Relaxed structures: Pm-3m SrTiO3(110) on Fd-3m Si(110)

1 cell of SrTiO3(110) on 1 of Si(110), with [001] along [1-10]; the film is strained by −1.6% and −1.6% in the plane and +1.1% along its normal. The learned potential PET-MAD placed the film on the substrate, for up to three pairs of terminations. DFT then relaxed up to 6 Å on each side of the interface, with the rest of the substrate held and the rest of the film rigid, and the same atoms of each slab alone.

The interface (2 H, 21 O, 24 Si, 7 Sr and 7 Ti atoms), relaxed in r2SCAN+rVV10:
61
Lattice="3.8403 0 0 0 5.431 0 0 0 56" pbc="T T F"
H 0.008 2.223 6.569
H 1.932 4.58 6.569
Si 1.927 0.02 7.784
Si 0.008 1.355 7.785
Si 0.006 2.723 9.685
Si 1.927 4.077 9.684
Si 1.922 0.004 11.599
Si 0.004 1.359 11.597
Si 0 2.716 13.512
Si 1.92 4.073 13.512
Si 1.92 0 15.432
Si 0 1.358 15.432
Si 0 2.716 17.352
Si 1.92 4.073 17.352
Si 1.92 0 19.272
Si 0 1.358 19.272
Si 0 2.716 21.192
Si 1.92 4.073 21.192
Si 1.92 0 23.113
Si 0 1.358 23.113
Si 1.919 4.074 25.025
Si 3.839 2.714 25.053
Si 3.837 1.337 26.965
Si 1.917 5.409 26.964
Si 0.004 2.781 28.843
Si 1.92 4.163 28.924
O 0.025 1.943 30.338
Sr 1.956 0.642 31.52
Ti 0.043 3.243 31.805
O 1.959 3.29 31.847
O 0.036 4.899 32.738
O 0.041 2.077 33.182
Ti 0.038 0.498 34.422
O 1.959 0.499 34.397
Sr 1.96 3.201 34.504
O 0.039 4.513 35.708
O 0.038 1.802 35.85
Sr 1.959 0.496 37.21
Ti 0.039 3.211 37.21
O 1.959 3.211 37.21
O 0.039 1.854 38.605
O 0.039 4.569 38.605
Ti 0.039 0.496 39.999
O 1.959 0.496 39.999
Sr 1.959 3.211 39.999
O 0.039 1.854 41.394
O 0.039 4.569 41.394
Sr 1.959 0.496 42.789
Ti 0.039 3.211 42.789
O 1.959 3.211 42.789
O 0.039 1.854 44.184
O 0.039 4.569 44.184
Sr 1.96 3.185 45.542
Ti 0.039 0.433 45.589
O 1.96 0.513 45.581
O 0.041 2.001 46.857
O 0.039 4.694 47.059
Sr 1.959 0.413 48.323
Ti 0.04 2.937 48.414
O 1.96 3.375 48.577
O 0.039 1.524 49.437

The strained slab of Pm-3m SrTiO3(110) alone (21 O, 7 Sr and 7 Ti atoms), relaxed in r2SCAN+rVV10:
35
Lattice="3.8403 0 0 0 5.431 0 0 0 32" pbc="T T F"
O 0.038 1.604 6.58
O 1.958 3.444 7.445
Ti 0.038 3.016 7.601
Sr 1.958 0.489 7.665
O 0.038 4.772 8.918
O 0.038 2.079 9.165
Ti 0.036 0.492 10.403
O 1.958 0.578 10.409
Sr 1.957 3.247 10.457
O 0.038 4.593 11.768
O 0.038 1.877 11.857
Sr 1.958 0.528 13.204
Ti 0.037 3.243 13.204
O 1.958 3.243 13.204
O 0.037 1.886 14.599
O 0.037 4.601 14.599
Ti 0.037 0.528 15.994
O 1.958 0.528 15.994
Sr 1.958 3.243 15.994
O 0.037 1.886 17.388
O 0.037 4.601 17.388
Sr 1.958 0.528 18.783
Ti 0.037 3.243 18.783
O 1.958 3.243 18.783
O 0.037 1.886 20.178
O 0.037 4.601 20.178
Sr 1.959 3.217 21.536
Ti 0.038 0.465 21.584
O 1.958 0.545 21.576
O 0.04 2.033 22.851
O 0.037 4.726 23.053
Sr 1.958 0.445 24.317
Ti 0.038 2.969 24.408
O 1.959 3.408 24.571
O 0.038 1.556 25.431
